Relaxed structures: Fd-3m LaPt2(111) on P-3m1 NiTe2(0001)

4 cells of LaPt2(111) on 9 of NiTe2(0001), with [1-10] along [11-20]; the film is strained by +4.7% and +4.7% in the plane and −3.8% along its normal. The learned potential PET-MAD placed the film on the substrate, for up to three pairs of terminations. DFT then relaxed up to 6 Å on each side of the interface, with the rest of the substrate held and the rest of the film rigid, and the same atoms of each slab alone.

The interface (24 La, 27 Ni, 48 Pt and 54 Te atoms), relaxed in r2SCAN+rVV10:
153
Lattice="11.5471 0 0 -5.7736 10.0001 0 0 0 40.32" pbc="T T F"
Te 1.924 1.106 6.871
Te 5.773 1.106 6.871
Te 9.623 1.106 6.871
Te 0 4.439 6.871
Te 3.849 4.439 6.871
Te 7.698 4.439 6.871
Te -1.925 7.772 6.871
Te 1.924 7.772 6.871
Te 5.773 7.772 6.871
Ni 1.925 3.326 8.198
Ni 5.774 3.326 8.198
Ni 9.623 3.326 8.198
Ni 0.001 6.659 8.198
Ni 3.85 6.659 8.198
Ni 7.699 6.659 8.198
Ni -1.924 9.993 8.198
Ni 1.925 9.993 8.198
Ni 5.774 9.993 8.198
Te -0.001 2.217 9.477
Te 3.848 2.217 9.477
Te 7.697 2.217 9.477
Te -1.926 5.55 9.477
Te 1.923 5.55 9.477
Te 5.772 5.55 9.477
Te -3.85 8.884 9.477
Te -0.001 8.884 9.477
Te 3.848 8.884 9.477
Te 1.924 1.111 12.211
Te 5.774 1.111 12.211
Te 9.623 1.111 12.211
Te 0 4.444 12.211
Te 3.849 4.444 12.211
Te 7.698 4.444 12.211
Te -1.924 7.778 12.211
Te 1.924 7.778 12.211
Te 5.774 7.778 12.211
Ni 0 0 13.513
Ni 3.849 0 13.513
Ni 7.698 0 13.513
Ni -1.925 3.333 13.513
Ni 1.924 3.333 13.513
Ni 5.774 3.333 13.513
Ni -3.849 6.667 13.513
Ni 0 6.667 13.513
Ni 3.849 6.667 13.513
Te 0 2.222 14.815
Te 3.849 2.222 14.815
Te 7.698 2.222 14.815
Te -1.924 5.556 14.815
Te 1.925 5.556 14.815
Te 5.774 5.556 14.815
Te -3.849 8.889 14.815
Te 0 8.889 14.815
Te 3.849 8.889 14.815
Te 1.933 1.108 17.062
Te 5.903 1.109 17.498
Te 9.508 1.116 17.509
Te 3.946 4.535 17.522
Te -0.042 4.552 17.503
Te -1.865 7.659 17.506
Te 5.738 7.665 17.517
Te 7.706 4.444 17.69
Te 1.949 7.769 17.666
Ni 1.942 3.34 18.526
Ni -5.77 9.994 18.527
Ni -1.907 9.989 18.52
Ni -1.911 3.33 18.933
Ni 5.781 3.323 18.936
Ni -3.836 6.67 18.939
Ni 7.704 0.007 18.986
Ni 0.006 6.655 18.986
Ni 3.884 6.657 19
Te 0.192 2.122 19.833
Te 3.679 2.104 19.846
Te -3.838 9.1 19.847
Te 1.955 5.29 20.274
Te -0.219 9.002 20.27
Te 4.085 9.025 20.273
Te 7.676 2.193 20.535
Te -1.879 5.541 20.534
Te 5.807 5.574 20.554
La 1.935 7.778 22.089
La -1.267 2.887 22.407
La 5.063 2.971 22.43
La -3.77 7.467 22.431
Pt 7.694 4.449 22.806
Pt 1.967 4.518 22.757
Pt -0.896 9.38 22.76
Pt 4.747 9.42 22.757
La 1.906 1.123 22.92
La 7.653 0.912 23.533
La -0.745 6.147 23.529
La 4.683 6.26 23.516
Pt 4.773 1.104 24.911
Pt 10.618 1.106 24.923
Pt 0.511 3.571 24.902
Pt 3.351 3.58 24.931
Pt -2.405 8.639 24.931
Pt 6.286 8.658 24.912
Pt 6.274 3.606 25.03
Pt 9.142 3.624 25.012
Pt 1.956 6.13 25.002
Pt 7.696 6.101 25.03
Pt 0.499 8.583 25
Pt 3.353 8.608 25.001
La 1.927 1.111 26.555
La 7.701 1.135 26.758
La -0.986 6.105 26.757
La 4.826 6.099 26.753
Pt -0.925 2.768 27.127
Pt 4.784 2.751 27.131
Pt -3.85 7.82 27.131
Pt 1.924 7.781 27.16
La 1.928 4.441 27.608
La 7.702 4.441 27.608
La -0.958 9.442 27.608
La 4.815 9.442 27.608
Pt 0.483 1.939 29.28
Pt 3.38 1.941 29.287
Pt 6.257 1.939 29.28
Pt 9.153 1.941 29.287
Pt -0.96 4.445 29.286
Pt 4.813 4.445 29.286
Pt -2.403 6.939 29.28
Pt 0.493 6.941 29.287
Pt 3.37 6.939 29.28
Pt 6.266 6.941 29.287
Pt -3.847 9.445 29.286
Pt 1.926 9.445 29.286
La 1.921 4.448 30.934
La 7.695 4.448 30.934
La -0.966 9.448 30.934
La 4.808 9.448 30.934
Pt 1.926 1.109 31.397
Pt 7.7 1.109 31.397
Pt -0.96 6.109 31.397
Pt 4.813 6.109 31.397
La -0.964 2.785 32.644
La 4.809 2.785 32.644
La -3.851 7.785 32.644
La 1.923 7.785 32.644
Pt 0.431 0.255 33.445
Pt 3.419 0.258 33.45
Pt 6.204 0.255 33.445
Pt 9.192 0.258 33.45
Pt 1.923 2.842 33.443
Pt 7.696 2.842 33.443
Pt -2.456 5.255 33.445
Pt 0.532 5.257 33.45
Pt 3.317 5.255 33.445
Pt 6.305 5.257 33.45
Pt -0.964 7.842 33.443
Pt 4.809 7.842 33.443

The strained slab of Fd-3m LaPt2(111) alone (24 La and 48 Pt atoms), relaxed in r2SCAN+rVV10:
72
Lattice="11.5471 0 0 -5.7736 10.0001 0 0 0 25.6" pbc="T T F"
La -1.571 2.974 7.269
La 1.466 8.116 7.281
La 6.129 1.982 7.439
La -3.446 7.554 7.369
La 5.016 9.324 7.416
Pt 1.694 4.62 7.692
Pt 7.736 4.622 7.741
Pt -1.103 9.297 7.743
Pt 8.468 0.628 8.017
La 2.21 1.582 8.082
La 4.571 5.612 8.081
La -0.705 5.939 8.6
Pt 6.382 8.537 9.749
Pt 10.731 1.115 9.784
Pt 3.386 3.59 9.84
Pt 3.444 8.455 9.777
Pt 4.693 1.095 9.898
Pt 6.202 3.712 9.895
Pt 0.512 3.554 9.954
Pt 9.159 3.661 9.965
Pt 1.987 6.097 9.987
Pt 7.742 6.12 10.001
Pt -2.39 8.561 10.009
Pt 0.449 8.56 9.956
La 7.746 1.076 11.115
La 1.872 1.067 11.524
La 4.828 6.173 11.527
La -0.972 6.123 11.709
Pt -0.959 2.735 12.077
Pt 4.815 2.776 12.068
Pt -3.898 7.805 12.105
Pt 1.963 7.813 12.079
La 1.926 4.442 12.53
La 7.7 4.442 12.53
La -0.96 9.442 12.53
La 4.813 9.442 12.53
Pt 0.482 1.939 14.202
Pt 3.378 1.941 14.209
Pt 6.255 1.939 14.202
Pt 9.151 1.941 14.209
Pt -0.962 4.445 14.208
Pt 4.811 4.445 14.208
Pt -2.405 6.939 14.202
Pt 0.491 6.941 14.209
Pt 3.368 6.939 14.202
Pt 6.264 6.941 14.209
Pt -3.849 9.445 14.208
Pt 1.925 9.445 14.208
La 1.919 4.448 15.856
La 7.693 4.448 15.856
La -0.967 9.448 15.856
La 4.806 9.448 15.856
Pt 1.924 1.11 16.319
Pt 7.698 1.11 16.319
Pt -0.962 6.11 16.319
Pt 4.811 6.11 16.319
La -0.966 2.785 17.565
La 4.808 2.785 17.565
La -3.853 7.785 17.565
La 1.921 7.785 17.565
Pt 0.429 0.255 18.367
Pt 3.417 0.258 18.372
Pt 6.202 0.255 18.367
Pt 9.19 0.258 18.372
Pt 1.921 2.842 18.365
Pt 7.694 2.842 18.365
Pt -2.458 5.255 18.367
Pt 0.53 5.258 18.372
Pt 3.316 5.255 18.367
Pt 6.303 5.258 18.372
Pt -0.966 7.842 18.365
Pt 4.808 7.842 18.365

The interface (24 La, 27 Ni, 48 Pt and 54 Te atoms), relaxed in r2SCAN+rVV10:
153
Lattice="11.5471 0 0 -5.7736 10.0001 0 0 0 40.96" pbc="T T F"
Te 1.924 1.106 6.63
Te 5.773 1.106 6.63
Te 9.623 1.106 6.63
Te 0 4.439 6.63
Te 3.849 4.439 6.63
Te 7.698 4.439 6.63
Te -1.925 7.772 6.63
Te 1.924 7.772 6.63
Te 5.773 7.772 6.63
Ni 1.925 3.326 7.956
Ni 5.774 3.326 7.956
Ni 9.623 3.326 7.956
Ni 0.001 6.659 7.956
Ni 3.85 6.659 7.956
Ni 7.699 6.659 7.956
Ni -1.924 9.993 7.956
Ni 1.925 9.993 7.956
Ni 5.774 9.993 7.956
Te -0.001 2.217 9.235
Te 3.848 2.217 9.235
Te 7.697 2.217 9.235
Te -1.926 5.55 9.235
Te 1.923 5.55 9.235
Te 5.772 5.55 9.235
Te -3.85 8.884 9.235
Te -0.001 8.884 9.235
Te 3.848 8.884 9.235
Te 1.924 1.111 11.969
Te 5.774 1.111 11.969
Te 9.623 1.111 11.969
Te 0 4.444 11.969
Te 3.849 4.444 11.969
Te 7.698 4.444 11.969
Te -1.924 7.778 11.969
Te 1.924 7.778 11.969
Te 5.774 7.778 11.969
Ni 0 0 13.271
Ni 3.849 0 13.271
Ni 7.698 0 13.271
Ni -1.925 3.333 13.271
Ni 1.924 3.333 13.271
Ni 5.774 3.333 13.271
Ni -3.849 6.667 13.271
Ni 0 6.667 13.271
Ni 3.849 6.667 13.271
Te 0 2.222 14.573
Te 3.849 2.222 14.573
Te 7.698 2.222 14.573
Te -1.924 5.556 14.573
Te 1.925 5.556 14.573
Te 5.774 5.556 14.573
Te -3.849 8.889 14.573
Te 0 8.889 14.573
Te 3.849 8.889 14.573
Te 3.822 4.386 17.058
Te 7.793 4.388 17.052
Te 5.811 7.833 17.059
Te 2.04 1.047 17.335
Te 9.581 1.04 17.345
Te 0.041 4.517 17.334
Te 5.813 0.99 17.382
Te -1.796 7.808 17.385
Te 1.871 7.812 17.395
Ni 5.8 3.294 18.376
Ni -3.799 6.657 18.373
Ni 3.854 6.661 18.385
Ni -1.91 3.326 18.51
Ni 1.974 3.323 18.517
Ni -5.734 9.962 18.517
Ni 0.033 6.693 18.811
Ni -1.86 9.965 18.802
Ni 1.925 9.965 18.816
Te 5.8 5.54 19.485
Te 0.034 2.199 19.776
Te 3.98 2.314 19.986
Te 7.613 2.352 19.993
Te -2.075 5.557 19.984
Te 2.117 5.565 19.987
Te -3.861 8.715 19.977
Te 3.938 8.707 19.991
Te 0.009 8.912 20.383
Pt 5.759 2.295 22.064
Pt 3.022 7.133 22.067
Pt -2.993 7.158 22.062
Pt 0.079 2.1 22.247
La 8.261 0.313 22.308
La 0.002 6.17 22.271
La 2.929 0.509 22.38
La 5.822 5.471 22.585
Pt 5.749 0.525 24.23
Pt 4.349 3.023 24.243
Pt 7.264 2.985 24.217
Pt -2.834 5.491 24.213
Pt 2.89 5.497 24.23
Pt -4.329 7.992 24.239
Pt 1.485 8.039 24.23
Pt 4.367 7.996 24.235
Pt -1.472 8.057 24.231
Pt 0.056 0.454 24.309
Pt -1.413 2.937 24.308
Pt 1.499 2.966 24.308
La 0.037 5.419 25.748
La 2.894 0.507 25.835
La 8.752 0.5 25.783
La 5.818 5.49 25.886
Pt 8.661 3.845 26.361
Pt 2.946 3.856 26.376
Pt 0.026 8.822 26.352
Pt 5.795 8.767 26.384
La 5.824 2.143 26.783
La -2.836 7.136 26.785
La 2.906 7.139 26.791
La 0.028 2.145 26.866
Pt 2.928 2.153 28.518
Pt 8.701 2.153 28.518
Pt -1.406 4.644 28.511
Pt 1.476 4.646 28.517
Pt 4.368 4.644 28.511
Pt 7.249 4.646 28.517
Pt 0.041 7.153 28.518
Pt 5.814 7.153 28.518
Pt -4.292 9.644 28.511
Pt -1.411 9.646 28.517
Pt 1.481 9.644 28.511
Pt 4.362 9.646 28.517
La 0.047 2.152 30.165
La 5.821 2.152 30.165
La -2.839 7.152 30.165
La 2.934 7.152 30.165
Pt 2.913 0.485 30.686
Pt 8.686 0.485 30.686
Pt 0.026 5.485 30.686
Pt 5.799 5.485 30.686
La 2.932 3.827 31.113
La 8.706 3.827 31.113
La 0.046 8.827 31.113
La 5.819 8.827 31.113
Pt 1.424 1.413 32.81
Pt 7.198 1.413 32.81
Pt -0.261 3.741 32.793
Pt 5.512 3.741 32.793
Pt -1.463 6.413 32.81
Pt 4.311 6.413 32.81
Pt -3.148 8.741 32.793
Pt 2.626 8.741 32.793
Pt 4.405 1.142 32.865
Pt 10.178 1.142 32.865
Pt 1.518 6.142 32.865
Pt 7.291 6.142 32.865
La 2.128 3.744 34.316
La 7.901 3.744 34.316
La -0.759 8.744 34.316
La 5.015 8.744 34.316

The strained slab of Fd-3m LaPt2(111) alone (24 La and 48 Pt atoms), relaxed in r2SCAN+rVV10:
72
Lattice="11.5471 0 0 -5.7736 10.0001 0 0 0 25.6" pbc="T T F"
La 2.864 2.063 6.578
La 8.734 2.093 6.569
La 0.047 9.407 6.67
Pt 5.8 2.307 6.755
Pt 0.029 2.514 6.871
Pt -2.896 9.436 7.307
Pt 2.961 9.457 7.281
La 5.801 5.367 7.372
La 0.051 5.296 8.104
Pt 0.025 0.505 8.948
Pt -2.942 5.416 8.874
Pt 3.049 5.436 8.877
Pt -1.401 7.795 8.904
Pt 1.483 7.801 8.9
Pt 4.437 3.135 8.997
Pt 7.166 3.142 8.987
Pt -4.343 7.76 8.971
Pt 4.406 7.804 8.962
Pt 5.791 0.704 9.142
Pt -1.477 2.914 9.092
Pt 1.554 2.903 9.091
La 2.811 0.315 10.184
La 8.791 0.337 10.17
La 5.809 5.644 10.753
Pt 2.976 3.788 11.126
Pt 8.62 3.775 11.125
Pt 0.037 8.841 11.056
Pt 5.802 8.814 11.092
La -2.342 6.843 11.428
La 2.42 6.863 11.425
La 5.793 2.096 11.65
La 0.029 2.382 11.569
Pt 2.932 2.146 13.265
Pt 8.706 2.146 13.265
Pt -1.401 4.637 13.258
Pt 1.48 4.639 13.264
Pt 4.373 4.637 13.258
Pt 7.254 4.639 13.264
Pt 0.046 7.146 13.265
Pt 5.819 7.146 13.265
Pt -4.288 9.637 13.258
Pt -1.406 9.639 13.264
Pt 1.486 9.637 13.258
Pt 4.367 9.639 13.264
La 0.052 2.144 14.912
La 5.826 2.144 14.912
La -2.835 7.144 14.912
La 2.939 7.144 14.912
Pt 2.917 0.478 15.433
Pt 8.691 0.478 15.433
Pt 0.031 5.478 15.433
Pt 5.804 5.478 15.433
La 2.937 3.82 15.86
La 8.711 3.82 15.86
La 0.05 8.82 15.86
La 5.824 8.82 15.86
Pt -0.256 3.734 17.54
Pt 5.517 3.734 17.54
Pt -3.143 8.734 17.54
Pt 2.63 8.734 17.54
Pt 4.409 1.135 17.611
Pt 10.183 1.135 17.611
Pt 1.429 1.406 17.557
Pt 7.202 1.406 17.557
Pt 1.522 6.135 17.611
Pt 7.296 6.135 17.611
Pt -1.458 6.406 17.557
Pt 4.316 6.406 17.557
La 2.133 3.737 19.063
La 7.906 3.737 19.063
La -0.754 8.737 19.063
La 5.019 8.737 19.063

The interface (24 La, 27 Ni, 48 Pt and 54 Te atoms), relaxed in r2SCAN+rVV10:
153
Lattice="11.5471 0 0 -5.7736 10.0001 0 0 0 43.2" pbc="T T F"
Te 1.924 1.106 7.511
Te 5.773 1.106 7.511
Te 9.623 1.106 7.511
Te 0 4.439 7.511
Te 3.849 4.439 7.511
Te 7.698 4.439 7.511
Te -1.925 7.772 7.511
Te 1.924 7.772 7.511
Te 5.773 7.772 7.511
Ni 1.925 3.326 8.838
Ni 5.774 3.326 8.838
Ni 9.623 3.326 8.838
Ni 0.001 6.659 8.838
Ni 3.85 6.659 8.838
Ni 7.699 6.659 8.838
Ni -1.924 9.993 8.838
Ni 1.925 9.993 8.838
Ni 5.774 9.993 8.838
Te -0.001 2.217 10.117
Te 3.848 2.217 10.117
Te 7.697 2.217 10.117
Te -1.926 5.55 10.117
Te 1.923 5.55 10.117
Te 5.772 5.55 10.117
Te -3.85 8.884 10.117
Te -0.001 8.884 10.117
Te 3.848 8.884 10.117
Te 1.924 1.111 12.851
Te 5.774 1.111 12.851
Te 9.623 1.111 12.851
Te 0 4.444 12.851
Te 3.849 4.444 12.851
Te 7.698 4.444 12.851
Te -1.924 7.778 12.851
Te 1.924 7.778 12.851
Te 5.774 7.778 12.851
Ni 0 0 14.153
Ni 3.849 0 14.153
Ni 7.698 0 14.153
Ni -1.925 3.333 14.153
Ni 1.924 3.333 14.153
Ni 5.774 3.333 14.153
Ni -3.849 6.667 14.153
Ni 0 6.667 14.153
Ni 3.849 6.667 14.153
Te 0 2.222 15.455
Te 3.849 2.222 15.455
Te 7.698 2.222 15.455
Te -1.924 5.556 15.455
Te 1.925 5.556 15.455
Te 5.774 5.556 15.455
Te -3.849 8.889 15.455
Te 0 8.889 15.455
Te 3.849 8.889 15.455
Te 3.915 4.404 17.936
Te 0.034 4.396 18.023
Te 1.981 7.77 18.024
Te 5.86 1.093 18.066
Te 9.705 1.06 18.147
Te 7.754 4.373 18.064
Te 1.962 0.996 18.224
Te -1.927 7.777 18.238
Te 5.89 7.8 18.223
Ni 1.971 3.282 19.328
Ni 5.839 3.293 19.333
Ni 3.914 6.649 19.327
Ni -1.888 3.279 19.385
Ni 0.068 6.625 19.41
Ni 1.987 9.991 19.386
Ni -3.812 6.615 19.516
Ni -1.864 9.989 19.518
Ni -5.733 9.974 19.607
Te 2.081 5.463 20.608
Te 3.912 2.286 20.688
Te 5.746 5.466 20.686
Te 7.751 2.189 20.791
Te 0.046 2.3 20.791
Te -1.872 5.457 20.765
Te 3.803 8.807 20.792
Te 0.11 8.887 20.767
Te -3.894 8.913 21.347
La 0.249 6.516 22.888
La 4.225 0.295 23.108
La 7.625 6.188 23.106
La 11.02 0.302 23.213
Pt -2.171 7.911 24.945
Pt 2.07 0.377 25.037
Pt 0.782 2.798 25.04
Pt 3.733 7.912 25.039
Pt 6.472 7.999 25.041
Pt 8.078 0.424 25.067
Pt 3.643 2.692 25.096
Pt 6.646 2.819 25.106
Pt 9.436 2.772 25.07
Pt -1.017 5.33 25.058
Pt 5.253 5.48 25.092
Pt 0.64 8.193 25.064
La 2.309 5.322 26.072
La 5.094 0.425 26.57
La 10.827 0.404 26.616
La 7.944 5.358 26.568
Pt -0.612 3.703 27.13
Pt 5.11 3.704 27.115
Pt 2.253 8.66 27.131
Pt -3.51 8.681 27.151
La 7.987 2.04 27.648
La 2.2 2.12 27.644
La -0.583 6.987 27.58
La 5.025 7.01 27.641
Pt -0.638 2.027 29.282
Pt 5.135 2.027 29.282
Pt -2.09 4.521 29.281
Pt 0.802 4.518 29.274
Pt 3.684 4.521 29.281
Pt 6.576 4.518 29.274
Pt -3.525 7.027 29.282
Pt 2.249 7.027 29.282
Pt -4.977 9.521 29.281
Pt -2.084 9.518 29.274
Pt 0.797 9.521 29.281
Pt 3.689 9.518 29.274
La 2.235 2.022 30.939
La 8.008 2.022 30.939
La -0.652 7.022 30.939
La 5.122 7.022 30.939
Pt 5.121 0.345 31.419
Pt 10.894 0.345 31.419
Pt 2.234 5.345 31.419
Pt 8.008 5.345 31.419
La -0.64 3.695 31.952
La 5.133 3.695 31.952
La -3.527 8.695 31.952
La 2.247 8.695 31.952
Pt 3.675 1.169 33.532
Pt 9.448 1.169 33.532
Pt 2.212 3.685 33.525
Pt 7.986 3.685 33.525
Pt 0.788 6.169 33.532
Pt 6.561 6.169 33.532
Pt -0.674 8.685 33.525
Pt 5.099 8.685 33.525
Pt 0.785 1.159 33.57
Pt 6.559 1.159 33.57
Pt -2.102 6.159 33.57
Pt 3.672 6.159 33.57
La -1.03 3.345 35.374
La 4.744 3.345 35.374
La -3.917 8.345 35.374
La 1.857 8.345 35.374
Pt 2.289 2.085 35.688
Pt 8.063 2.085 35.688
Pt -0.597 7.085 35.688
Pt 5.176 7.085 35.688

The strained slab of Fd-3m LaPt2(111) alone (24 La and 48 Pt atoms), relaxed in r2SCAN+rVV10:
72
Lattice="11.5471 0 0 -5.7736 10.0001 0 0 0 25.6" pbc="T T F"
La 0.36 6.453 6.534
La 4.6 0.385 6.764
La 7.716 5.721 6.787
La 10.821 0.384 6.888
Pt -2.148 7.887 8.192
Pt 2.168 0.302 8.261
Pt -1.17 5.234 8.325
Pt 6.587 7.915 8.268
Pt 0.642 8.387 8.323
Pt 8.197 0.399 8.402
Pt 3.731 2.609 8.447
Pt 9.54 2.678 8.392
Pt 3.866 7.91 8.447
Pt 0.853 2.677 8.453
Pt 6.741 2.824 8.451
Pt 5.331 5.436 8.451
La 2.403 5.252 9.568
La 10.943 0.329 10.108
La 5.091 0.406 10.104
La 7.963 5.378 10.114
Pt -0.581 3.744 10.484
Pt 5.14 3.675 10.491
Pt 2.225 8.605 10.483
Pt -3.474 8.659 10.482
La -0.511 6.95 10.887
La 8.05 2.005 11.009
La 2.215 2.089 11.043
La 5.047 6.998 11.04
Pt -0.618 2.01 12.668
Pt 5.156 2.01 12.668
Pt -2.07 4.504 12.668
Pt 0.823 4.501 12.661
Pt 3.704 4.504 12.668
Pt 6.596 4.501 12.661
Pt -3.505 7.01 12.668
Pt 2.269 7.01 12.668
Pt -4.957 9.504 12.668
Pt -2.064 9.501 12.661
Pt 0.817 9.504 12.668
Pt 3.709 9.501 12.661
La 2.255 2.004 14.326
La 8.029 2.004 14.326
La -0.632 7.004 14.326
La 5.142 7.004 14.326
Pt 5.141 0.328 14.805
Pt 10.914 0.328 14.805
Pt 2.254 5.328 14.805
Pt 8.028 5.328 14.805
La -0.62 3.678 15.338
La 5.154 3.678 15.338
La -3.507 8.678 15.338
La 2.267 8.678 15.338
Pt 3.695 1.151 16.919
Pt 9.468 1.151 16.919
Pt 2.232 3.667 16.912
Pt 8.006 3.667 16.912
Pt 0.808 6.151 16.919
Pt 6.582 6.151 16.919
Pt -0.654 8.668 16.912
Pt 5.119 8.668 16.912
Pt 0.805 1.141 16.957
Pt 6.579 1.141 16.957
Pt -2.082 6.141 16.957
Pt 3.692 6.141 16.957
La -1.01 3.327 18.76
La 4.764 3.327 18.76
La -3.896 8.327 18.76
La 1.877 8.327 18.76
Pt 2.31 2.068 19.075
Pt 8.083 2.068 19.075
Pt -0.577 7.068 19.075
Pt 5.196 7.068 19.075
